Relaxed structures from a DFT study of an O vacancy near the interface of amorphous Al2O3 on β-Ga2O3(-201)

They can include metastable forms and reference structures, such as a clean host or a free molecule. Learned potentials proposed many of the starting structures, and made any amorphous part.

A periodic cell (Al48Ga60O161), relaxed in HSE06:
269
Lattice="10.5862 0 0 0.3246 10.5813 0 0 0 25.3893" pbc="T T T"
Al 0.487 9.915 0.035
Ga 6.019 8.751 0.117
Ga 3.672 6.696 0.208
Ga 7.883 0.345 0.269
Ga 9.801 2.254 0.344
Ga 1.666 4.235 0.438
O 3.348 4.887 0.823
O 5.445 7.014 0.776
O 7.649 9.239 0.966
O 0.936 2.674 1.063
O 0.382 5.521 1.07
O 4.762 9.994 1.104
O 9.639 0.456 1.179
O 6.603 1.567 1.226
O 3.836 1.931 1.247
O 6.125 4.121 1.195
O 8.373 6.176 1.157
O 2.613 7.705 1.306
O 10.492 8.492 1.312
O 1.867 10.433 1.322
O 8.773 3.439 1.427
Ga 6.429 5.968 2.028
Ga 4.292 3.837 2.127
Ga 8.679 8.125 2.126
Ga 2.052 1.628 2.216
Ga 3.217 9.301 2.162
Ga 1.027 7.207 2.252
Ga 5.033 0.851 2.42
Ga 7.253 2.962 2.513
Ga 9.358 5.002 2.491
Ga 10.848 10.136 2.639
O 4.912 5.385 3.139
O 7.11 7.457 3.102
O 2.727 3.255 3.155
O 3.306 0.422 3.309
O 5.483 2.581 3.345
O 9.882 6.745 3.263
O 7.64 4.695 3.376
O 2.057 6.066 3.448
O 4.278 8.237 3.433
O 1.473 8.856 3.421
O 0.622 1.111 3.489
O 9.251 9.483 3.45
O 6.445 10.317 3.496
O 8.315 1.803 3.595
O 10.5 3.963 3.576
Ga 3.759 6.554 3.976
Ga 5.979 8.598 4.008
Ga 7.788 0.137 4.145
Ga 10 2.295 4.148
Ga 1.632 4.396 4.079
Ga 9.754 6.906 5.128
Ga 3.189 0.542 5.162
Ga 5.375 2.671 5.209
Ga 7.56 4.793 5.228
Ga 1.379 8.973 5.258
O 4.891 0.981 5.719
O 9.264 5.233 5.734
O 7.074 3.102 5.751
O 0.845 7.3 5.751
O 3.063 9.454 5.758
O 1.492 4.507 5.944
O 3.662 6.633 5.88
O 5.866 8.734 5.895
O 7.687 0.278 5.991
O 2.065 1.732 5.983
O 9.871 2.409 5.999
O 4.224 3.862 5.961
O 6.409 5.982 5.964
O 8.611 8.071 5.96
O 10.796 10.184 5.997
Ga 4.094 8.374 6.95
Ga 0.502 1.155 6.991
Ga 8.107 2.045 7.015
Ga 2.677 3.273 6.983
Ga 10.287 4.164 6.993
Ga 4.848 5.406 6.954
Ga 1.894 6.255 6.969
Ga 7.053 7.513 6.962
Ga 9.231 9.608 6.986
Ga 6.255 10.503 6.973
O 9.312 0.798 8.009
O 6.541 1.468 7.997
O 0.914 2.921 8.002
O 8.724 3.596 8.007
O 3.102 5.046 7.996
O 0.343 5.682 8.007
O 5.274 7.149 7.982
O 2.52 7.805 7.959
O 7.456 9.251 7.993
O 4.712 9.916 7.974
O 1.54 0.084 8.227
O 3.722 2.209 8.218
O 5.891 4.339 8.219
O 8.081 6.444 8.223
O 10.267 8.543 8.227
Ga 3.238 0.524 8.764
Ga 5.404 2.664 8.792
Ga 7.575 4.781 8.806
Ga 9.774 6.869 8.794
Ga 1.377 8.982 8.777
Ga 5.179 7.256 9.85
Ga 9.203 0.912 9.866
Ga 0.796 3.046 9.861
Ga 2.988 5.155 9.866
Ga 7.356 9.366 9.857
O 0.313 1.36 10.41
O 2.497 3.472 10.406
O 4.68 5.59 10.435
O 6.869 7.689 10.424
O 9.044 9.811 10.417
O 3.13 0.637 10.626
O 8.047 2.11 10.643
O 10.225 4.236 10.642
O 4.016 8.437 10.629
O 1.264 9.091 10.637
O 6.196 10.57 10.619
O 5.304 2.773 10.657
O 7.481 4.894 10.675
O 1.838 6.337 10.677
O 9.676 6.991 10.663
Ga 1.359 0.28 11.63
Ga 6.487 1.527 11.647
Ga 4.648 9.984 11.625
Ga 3.538 2.411 11.664
Ga 8.673 3.656 11.659
Ga 5.705 4.53 11.712
Ga 0.265 5.765 11.687
Ga 7.897 6.632 11.712
Ga 2.463 7.873 11.666
Ga 10.09 8.736 11.668
O 1.988 1.813 12.631
O 10.707 10.291 12.622
O 4.737 1.172 12.715
O 6.934 3.298 12.739
O 4.13 3.962 12.658
O 6.327 6.071 12.699
O 8.528 8.179 12.659
O 2.88 9.61 12.669
O 7.522 0.449 12.843
O 9.716 2.581 12.84
O 9.123 5.416 12.774
O 0.687 7.536 12.788
O 5.686 8.913 12.838
O 1.302 4.68 12.859
O 3.467 6.845 12.957
Ga 9.221 0.902 13.347
Ga 0.825 3.001 13.389
Ga 7.369 9.353 13.413
Ga 2.97 5.149 13.458
Ga 5.167 7.272 13.463
Al 2.801 9.72 14.438
Al 4.677 1.199 14.517
Al 6.894 3.369 14.537
Al 9.149 5.482 14.595
Al 0.569 7.63 14.601
O 4.457 10.143 14.941
O 6.304 1.748 15.001
O 1.305 0.234 15.139
O 8.553 3.863 15.075
O 0.197 5.962 15.116
O 9.096 0.967 15.185
O 0.748 2.9 15.217
O 5.675 4.518 15.213
O 2.17 8.225 15.159
O 2.886 5.028 15.265
O 8.026 6.662 15.317
O 5.353 7.363 15.308
O 7.275 9.479 15.255
O 3.536 2.297 15.355
O 9.994 8.739 15.404
Al 6.447 6.059 15.918
Al 1.867 1.699 15.999
Al 7.318 0.658 16.111
Al 4.072 3.883 16.101
Al 9.654 2.714 16.206
Al 5.577 9.04 16.162
Al 10.511 10.341 16.167
Al 1.373 5.137 16.443
Al 8.469 8.274 16.425
Al 2.347 8.295 16.963
O 5.655 0.107 17.059
O 0.121 1.359 17.118
O 7.983 2.24 17.056
O 10.498 4.153 17.186
O 8.73 10.189 17.235
O 1.508 6.766 17.34
O 6.763 8.056 17.334
O 3.958 9.031 17.25
O 2.673 4.168 17.433
O 6.933 5.228 17.388
O 1.054 9.448 17.437
O 2.621 1.02 17.535
O 5.106 3.491 17.667
O 9.311 7.162 17.707
Al 4.104 0.118 17.908
Al 6.982 3.379 18.075
Al 1.098 0.409 18.265
Al 8.207 5.918 18.359
Al 3.828 4.087 18.729
Al 0.332 7.37 18.684
Al 7.8 0.507 18.815
Al 10.217 4.077 18.913
O 8.466 4.228 18.969
Al 6.637 8.235 19.107
O 6.638 1.89 19.164
O 10.695 5.712 19.566
O 2.127 7.866 19.613
O 4.382 0.415 19.659
O 4.197 5.523 19.674
O 7.47 6.761 19.726
O 4.933 8.309 19.691
O 7.562 9.593 19.696
O 1.182 0.151 19.931
O 9.142 0.65 19.898
O 0.458 2.848 19.863
O 10.325 8.551 19.895
O 3.498 2.912 20.007
Al 3.631 7.141 20.114
Al 5.233 2.032 20.282
Al 1.942 3.043 20.817
Al 1.259 9.067 20.812
Al 9.074 9.543 20.837
Al 4.432 9.676 20.781
Al 10.543 1.239 20.879
O 5.832 3.677 21.007
Al 0.314 5.774 21.318
Al 5.042 5.262 21.357
Al 7.987 6.434 21.397
O 1.667 4.627 21.668
O 2.932 9.394 21.745
O 9.226 5.158 21.846
O 4.123 6.835 21.792
O 1.557 1.801 21.946
O 8.667 7.967 21.897
O 10.644 10.177 21.87
O 5.427 1.427 21.975
O 0.903 7.278 21.994
O 6.426 6.184 22.119
O 5.572 9.275 22.053
O 9.479 2.123 22.284
O 8.18 10.455 22.346
Al 6.183 0.016 22.739
Al 5.585 3.073 22.777
O 4.286 4.378 22.765
Al 5.498 7.622 22.831
Al 8.883 3.656 22.934
Al 9.377 0.492 23.169
Al 2.646 4.737 23.173
Al 3.103 9.383 23.539
O 7.197 3.515 23.589
Al 8.645 8.267 23.645
Al 1.722 1.705 23.673
Al 0.972 7.344 23.728
O 6.933 7.983 23.981
O 3.021 0.507 24.087
O 2.041 3.392 24.148
O 2.194 6.114 24.205
O 9.859 6.989 24.219
O 4.266 8.137 24.163
O 0.249 0.968 24.333
O 1.553 8.907 24.269
O 9.531 9.642 24.347
O 5.142 2.438 24.424
O 9.725 4.116 24.427
O 6.115 10.509 24.462
Al 4.422 0.95 25.152
Al 6.599 2.956 25.265
Al 9.563 5.64 25.309

A periodic cell (Al96Ga120O323, charge +2), relaxed in HSE06:
539
Lattice="10.9108 10.5813 0 -10.2616 10.5813 0 0 0 25.3893" pbc="T T T"
Al 0.465 9.986 0.04
Al 0.774 20.519 0.03
Ga -4.643 8.663 0.136
Ga 5.953 8.709 0.117
Ga 3.649 6.692 0.221
Ga 4.007 17.255 0.229
Ga -0.719 2.254 0.356
Ga 1.658 4.273 0.416
Ga -2.482 10.67 0.394
Ga 8.153 10.738 0.423
Ga 2.068 14.891 0.413
Ga -0.256 12.962 0.473
O 3.347 4.882 0.833
O -5.135 6.949 0.788
O 5.416 6.977 0.796
O 3.746 15.458 0.823
O -3.283 12.295 0.865
O 7.589 9.095 1.029
O 0.982 2.696 1.071
O 0.381 5.56 1.061
O -3.016 9.08 1.052
O -5.817 9.991 1.087
O 4.737 9.973 1.106
O -0.746 11.188 1.058
O 1.424 13.303 1.082
O 0.74 16.115 1.057
O -2.199 6.17 1.17
O 9.913 11.055 1.176
O 6.537 14.61 1.167
O -4.133 14.715 1.204
O -1.874 16.745 1.196
O 2.576 7.734 1.279
O -0.123 8.59 1.303
O -8.743 10.449 1.326
O 1.8 10.471 1.315
O 6.974 12.027 1.261
O -6.323 12.487 1.28
O 4.213 12.505 1.252
O 2.927 18.284 1.286
O 0.221 19.088 1.325
O -1.768 3.402 1.41
O -1.366 14.065 1.46
Ga -4.125 5.893 2.037
Ga -5.977 14.401 2.139
Ga 4.684 14.362 2.109
Ga -3.851 16.545 2.076
Ga -1.907 8.039 2.208
Ga -7.423 9.275 2.182
Ga 3.204 9.3 2.173
Ga -1.586 18.634 2.184
Ga 1.027 7.222 2.257
Ga -8.258 12.204 2.254
Ga 2.442 12.221 2.273
Ga 1.358 17.783 2.256
Ga 5.397 11.393 2.415
Ga -2.939 13.534 2.435
Ga -1.204 4.964 2.466
Ga -5.363 11.371 2.54
Ga 7.596 13.497 2.479
Ga 0.258 10.139 2.628
Ga -0.881 15.602 2.552
Ga 0.554 20.701 2.639
O 5.268 15.922 3.131
O 2.748 3.214 3.173
O 4.908 5.338 3.167
O -3.473 7.39 3.156
O 7.102 7.402 3.166
O 3.111 13.821 3.189
O -0.69 6.76 3.253
O -7.028 10.971 3.341
O 3.624 10.98 3.306
O -4.706 13.08 3.278
O 5.832 13.125 3.338
O -0.365 17.333 3.285
O -2.915 4.664 3.355
O 2.066 6.044 3.42
O -6.298 8.214 3.4
O 4.276 8.202 3.416
O 1.472 8.86 3.412
O -1.356 9.523 3.399
O 9.232 9.471 3.448
O -4.131 10.288 3.433
O 0.912 11.711 3.432
O -2.614 15.249 3.368
O 2.408 16.63 3.424
O 1.801 19.433 3.415
O 0.582 1.102 3.48
O 6.444 10.275 3.511
O -0.065 3.946 3.559
O -1.937 12.374 3.551
O 8.639 12.363 3.599
O 0.278 14.541 3.584
Ga 3.756 6.531 3.994
Ga -4.602 8.564 4.012
Ga 5.965 8.569 4.038
Ga 4.114 17.103 3.969
Ga 1.646 4.381 4.085
Ga 2 14.966 4.092
Ga -0.603 2.295 4.168
Ga -2.488 10.733 4.151
Ga 8.103 10.705 4.171
Ga -0.265 12.887 4.161
Ga -0.822 6.89 5.147
Ga -3.023 4.783 5.214
Ga -7.088 11.108 5.221
Ga 3.526 11.111 5.179
Ga -4.869 13.239 5.177
Ga 5.706 13.243 5.204
Ga -2.706 15.364 5.229
Ga -0.506 17.48 5.17
Ga 1.385 8.966 5.266
Ga 1.698 19.545 5.266
O -1.311 5.213 5.712
O 0.865 7.283 5.727
O -7.519 9.423 5.746
O 3.076 9.434 5.743
O -5.356 11.541 5.659
O 5.227 11.551 5.712
O -3.176 13.663 5.723
O 7.405 13.677 5.743
O -0.994 15.793 5.717
O 1.185 17.864 5.739
O 1.501 4.497 5.939
O 3.665 6.614 5.882
O -1.97 8.072 5.938
O -4.712 8.732 5.881
O 5.86 8.72 5.91
O -6.027 14.421 5.932
O 1.826 15.082 5.947
O 4.003 17.201 5.866
O -0.718 2.405 6.008
O -4.17 5.976 5.951
O 0.207 10.182 5.975
O -2.579 10.855 5.98
O 8.01 10.852 6.006
O -8.213 12.312 5.982
O 2.384 12.307 5.964
O -0.395 12.981 5.998
O 4.553 14.433 5.951
O -3.853 16.555 5.96
O -1.655 18.651 5.966
O 0.53 20.759 5.993
Ga 0.491 1.149 7.011
Ga 2.68 3.267 6.986
Ga -0.301 4.155 7.004
Ga 4.854 5.388 6.953
Ga 1.901 6.245 6.972
Ga -3.527 7.504 6.957
Ga 7.049 7.504 6.978
Ga -6.49 8.356 6.954
Ga 4.099 8.366 6.965
Ga -1.351 9.602 6.987
Ga 9.229 9.604 7.004
Ga -4.33 10.494 6.97
Ga 6.255 10.5 6.992
Ga 0.828 11.729 6.994
Ga -2.157 12.623 7.023
Ga 8.425 12.627 7.028
Ga 3.006 13.846 6.984
Ga 0.027 14.737 7.001
Ga 5.181 15.975 6.951
Ga 2.224 16.823 6.977
O -5.881 9.919 7.946
O 0.914 2.916 8.003
O -1.864 3.596 8.006
O 3.11 5.028 7.989
O 0.344 5.68 7.992
O -5.304 7.146 7.974
O 5.276 7.136 7.985
O 2.52 7.797 7.951
O -3.127 9.245 7.981
O 7.455 9.244 8.002
O 4.707 9.914 7.973
O -0.952 11.369 8
O 9.637 11.374 8.014
O -3.729 12.044 7.978
O 6.862 12.05 8
O 1.237 13.493 7.997
O -1.542 14.173 7.999
O 3.432 15.62 7.994
O 0.663 16.259 7.998
O 2.847 18.376 7.953
O -2.494 6.435 8.206
O -0.31 8.531 8.207
O -8.715 10.648 8.215
O 1.87 10.651 8.21
O -6.532 12.772 8.195
O 4.049 12.78 8.206
O -4.364 14.903 8.205
O 6.22 14.914 8.211
O -2.174 17.011 8.217
O 0.013 19.11 8.221
Ga -3.012 4.781 8.811
Ga -0.808 6.864 8.797
Ga 1.38 8.974 8.78
Ga -7.024 11.097 8.773
Ga 3.56 11.102 8.772
Ga -4.86 13.236 8.794
Ga 5.724 13.245 8.799
Ga -2.688 15.355 8.814
Ga -0.487 17.442 8.807
Ga 1.706 19.551 8.784
Ga 0.798 3.04 9.869
Ga 2.993 5.145 9.868
Ga 5.183 7.249 9.858
Ga -5.406 7.252 9.85
Ga -3.229 9.36 9.855
Ga 7.356 9.361 9.871
Ga -1.057 11.487 9.867
Ga 9.528 11.489 9.878
Ga 1.122 13.623 9.864
Ga 3.314 15.732 9.87
O 0.319 1.35 10.404
O 2.505 3.46 10.396
O 4.687 5.578 10.427
O -3.713 7.68 10.411
O 6.874 7.679 10.423
O -1.537 9.801 10.402
O 9.05 9.803 10.415
O 0.642 11.932 10.397
O 2.825 14.046 10.399
O 5.008 16.165 10.427
O -0.362 4.234 10.636
O -6.572 8.436 10.619
O 4.016 8.434 10.623
O 1.265 9.086 10.633
O -4.391 10.566 10.608
O 6.195 10.569 10.619
O -7.13 11.214 10.626
O 3.453 11.216 10.627
O -2.215 12.687 10.632
O 8.371 12.69 10.641
O -0.038 14.815 10.636
O 1.589 19.668 10.639
O -3.105 4.893 10.673
O 1.84 6.332 10.665
O -0.907 6.987 10.657
O -4.958 13.346 10.653
O 5.626 13.352 10.658
O -2.781 15.47 10.676
O 2.159 16.916 10.671
O -0.587 17.567 10.668
Ga -5.938 9.98 11.624
Ga 4.648 9.981 11.627
Ga -8.904 10.857 11.637
Ga 1.684 10.859 11.631
Ga -3.774 12.103 11.643
Ga -1.913 3.655 11.661
Ga 0.266 5.761 11.684
Ga -2.69 6.628 11.713
Ga 2.464 7.867 11.662
Ga -0.495 8.732 11.665
Ga 6.811 12.108 11.651
Ga -6.722 12.988 11.669
Ga 3.862 12.992 11.67
Ga -1.589 14.234 11.658
Ga -4.555 15.108 11.715
Ga 6.028 15.11 11.716
Ga 0.589 16.343 11.691
Ga -2.364 17.21 11.724
Ga 2.787 18.451 11.665
Ga -0.172 19.315 11.677
O 0.119 10.289 12.615
O -8.274 12.391 12.632
O 2.309 12.393 12.629
O 0.444 20.871 12.625
O -4.261 6.071 12.696
O -2.059 8.177 12.651
O -7.706 9.608 12.669
O 2.881 9.608 12.663
O -5.523 11.749 12.714
O 5.06 11.754 12.715
O -3.327 13.874 12.736
O 7.257 13.879 12.738
O -6.13 14.539 12.656
O 4.45 14.545 12.657
O -3.936 16.648 12.702
O -1.735 18.759 12.663
O -0.868 2.578 12.836
O -1.463 5.414 12.77
O 0.69 7.532 12.778
O -4.901 8.91 12.831
O 5.686 8.91 12.837
O -2.739 11.026 12.835
O 7.848 11.028 12.842
O -0.546 13.159 12.834
O -1.139 15.992 12.78
O 1.01 18.115 12.79
O 1.305 4.674 12.851
O 3.471 6.84 12.949
O 1.626 15.259 12.859
O 3.79 17.424 12.953
Ga -1.042 11.481 13.344
Ga 0.826 2.999 13.393
Ga -3.218 9.35 13.406
Ga 7.368 9.353 13.417
Ga 9.545 11.483 13.353
Ga 1.147 13.581 13.389
Ga 2.971 5.146 13.454
Ga -5.423 7.271 13.461
Ga 5.166 7.27 13.467
Ga 3.292 15.731 13.463
Al -7.788 9.721 14.438
Al 2.804 9.721 14.431
Al -5.586 11.78 14.518
Al 5.002 11.784 14.519
Al -3.369 13.95 14.532
Al 7.216 13.952 14.537
Al -1.44 5.483 14.594
Al 0.57 7.628 14.592
Al -1.112 16.059 14.605
Al 0.888 18.215 14.603
O -6.131 10.142 14.944
O 4.457 10.146 14.942
O -3.957 12.33 15.002
O 6.629 12.331 15.002
O -2.036 3.864 15.075
O 0.196 5.962 15.109
O 2.175 8.222 15.146
O 1.628 10.809 15.137
O -1.713 14.437 15.088
O 0.521 16.548 15.124
O 0.747 2.9 15.219
O -3.315 9.481 15.248
O -8.959 10.811 15.151
O -1.171 11.551 15.182
O 9.418 11.554 15.19
O 1.065 13.472 15.215
O -4.586 15.096 15.214
O 5.995 15.1 15.211
O 2.49 18.808 15.161
O 2.885 5.025 15.26
O -2.565 6.665 15.311
O -5.24 7.365 15.305
O 5.354 7.363 15.311
O 7.276 9.48 15.258
O 3.206 15.615 15.27
O -2.234 17.241 15.325
O -0.593 8.74 15.388
O -6.726 12.874 15.362
O 3.86 12.885 15.354
O -0.268 19.326 15.409
Al -4.146 6.06 15.912
Al -3.816 16.638 15.917
Al -8.4 12.28 16.007
Al 2.195 12.28 15.987
Al -2.943 11.231 16.097
Al 7.642 11.245 16.114
Al -6.192 14.464 16.099
Al 4.392 14.471 16.105
Al -0.937 2.718 16.207
Al -5.016 9.041 16.157
Al 5.58 9.042 16.163
Al -0.079 10.337 16.157
Al 10.504 10.346 16.178
Al -0.604 13.289 16.208
Al 1.371 5.136 16.434
Al -2.122 8.279 16.409
Al 8.468 8.283 16.428
Al 1.699 15.737 16.453
Al 2.357 8.29 16.944
Al 2.664 18.887 16.961
O 0.116 1.363 17.125
O -4.607 10.69 17.064
O 5.982 10.692 17.061
O 0.443 11.93 17.117
O -2.273 12.799 17.09
O 8.306 12.827 17.067
O -0.092 4.159 17.179
O -1.854 10.183 17.222
O 8.729 10.197 17.24
O 0.236 14.737 17.185
O 1.516 6.767 17.331
O -3.833 8.064 17.327
O 6.765 8.065 17.341
O -6.633 9.033 17.259
O 3.961 9.03 17.253
O 2.671 4.174 17.432
O -3.66 5.238 17.387
O 1.052 9.427 17.433
O 2.992 14.767 17.441
O -3.333 15.818 17.396
O 1.831 17.363 17.362
O -7.651 11.603 17.547
O 2.949 11.599 17.523
O 1.367 20.028 17.464
O -1.276 7.173 17.69
O -5.157 14.079 17.67
O 5.425 14.09 17.674
O -0.954 17.766 17.721
Al -6.165 10.705 17.903
Al 4.433 10.705 17.905
Al -3.283 13.975 18.075
Al 7.303 13.975 18.078
Al 1.435 10.973 18.238
Al -2.384 5.935 18.347
Al -9.177 11 18.283
Al -2.063 16.521 18.365
Al 0.327 7.385 18.646
Al 3.826 4.105 18.723
Al 4.15 14.697 18.732
Al 0.649 17.996 18.697
Al -2.465 11.128 18.776
Al 8.123 11.112 18.815
Al -0.37 4.092 18.905
Al -0.052 14.684 18.907
O -2.12 4.252 18.972
O -1.801 14.828 18.978
Al -3.967 8.261 19.092
Al 6.645 8.264 19.108
O -3.631 12.493 19.175
O 6.954 12.489 19.168
O 0.12 5.732 19.542
O 2.136 7.88 19.616
O 0.416 16.317 19.574
O 4.206 5.541 19.672
O -3.109 6.8 19.71
O -5.661 8.329 19.728
O 4.943 8.334 19.706
O -3.036 9.624 19.674
O 7.554 9.623 19.712
O -5.893 11.01 19.659
O 4.694 11.016 19.659
O 4.502 16.138 19.684
O -2.79 17.368 19.739
O 2.424 18.476 19.653
O 0.458 2.869 19.864
O -0.262 8.554 19.884
O 1.504 10.738 19.913
O -1.123 11.239 19.883
O 9.459 11.26 19.906
O 0.768 13.449 19.866
O 0.041 19.157 19.939
O -9.1 10.756 19.957
O -6.764 13.515 20.009
O 3.809 13.517 20.007
Al 3.643 7.161 20.101
Al 3.93 17.75 20.13
Al -5.049 12.623 20.262
Al 5.546 12.637 20.274
Al 1.937 3.06 20.813
Al 1.268 9.062 20.793
Al -1.524 9.556 20.774
Al -6.181 9.707 20.794
Al 4.427 9.701 20.784
Al 0.298 11.839 20.813
Al 2.26 13.649 20.811
Al 1.554 19.694 20.839
Al -0.067 1.274 20.903
Al 9.057 9.6 20.87
O -4.441 14.271 21.014
O 6.138 14.292 20.979
Al 5.04 5.286 21.348
Al 0.324 5.81 21.286
Al 5.361 15.871 21.345
Al 0.632 16.382 21.316
Al -2.603 6.483 21.375
Al -2.281 17.059 21.409
O 1.665 4.656 21.657
O 1.982 15.23 21.662
O -1.349 5.239 21.831
O -6.504 6.852 21.822
O 4.116 6.86 21.792
O -7.677 9.418 21.772
O 2.919 9.424 21.751
O -1.944 8.03 21.895
O 0.069 10.176 21.856
O 1.855 12.4 21.94
O -1.045 15.769 21.881
O -1.618 18.589 21.938
O 0.339 20.82 21.927
O 1.576 1.825 21.959
O 0.899 7.311 21.992
O -4.867 12.017 21.97
O 5.724 12.047 21.976
O 1.21 17.863 22.035
O -4.176 6.249 22.081
O -5.053 9.319 22.095
O 5.54 9.31 22.088
O -3.842 16.778 22.126
O -1.092 2.208 22.254
O -2.412 10.518 22.31
O 8.142 10.526 22.34
O -0.814 12.728 22.28
Al -4.078 10.629 22.727
Al 6.479 10.642 22.75
Al -4.728 13.66 22.735
O 4.278 4.417 22.767
Al -5.116 7.644 22.817
Al 5.479 7.64 22.828
Al 5.932 13.706 22.76
O 4.617 14.986 22.768
Al -1.701 3.739 22.902
Al -1.385 14.267 22.915
Al -0.854 11.087 23.052
Al 2.98 15.363 23.144
Al 2.631 4.767 23.159
Al 9.587 11.218 23.214
O -3.399 3.692 23.497
Al 3.09 9.425 23.539
Al -1.99 8.326 23.629
Al -7.512 9.396 23.557
O -3.071 14.034 23.59
Al 1.725 1.725 23.679
Al 0.964 7.389 23.719
Al 2.042 12.332 23.664
Al -1.648 18.862 23.682
Al 1.274 17.928 23.76
O -3.686 8.017 23.986
O 6.899 7.966 24
O 2.033 3.422 24.145
O -7.23 11.091 24.113
O 3.338 11.131 24.106
O 2.362 14.018 24.127
O 2.171 6.143 24.213
O -0.744 7.117 24.248
O -6.315 8.174 24.204
O 4.236 8.163 24.183
O 1.482 8.994 24.236
O 2.517 16.702 24.236
O 0.497 11.663 24.336
O -0.427 17.574 24.258
O 1.834 19.511 24.278
O 0.233 1.025 24.37
O -0.85 4.2 24.403
O 9.413 9.713 24.411
O -1.254 9.832 24.397
O 5.585 13 24.411
O -5.219 13.06 24.394
O 6.162 10.498 24.501
O -4.296 10.598 24.51
O -0.569 14.634 24.47
O 8.584 12.253 24.687
Al 4.793 11.563 25.146
Al 7.133 13.46 25.15
Al -5.814 11.527 25.16
Al -3.804 13.667 25.203
Al -1.022 5.705 25.287
Al -0.699 16.205 25.343
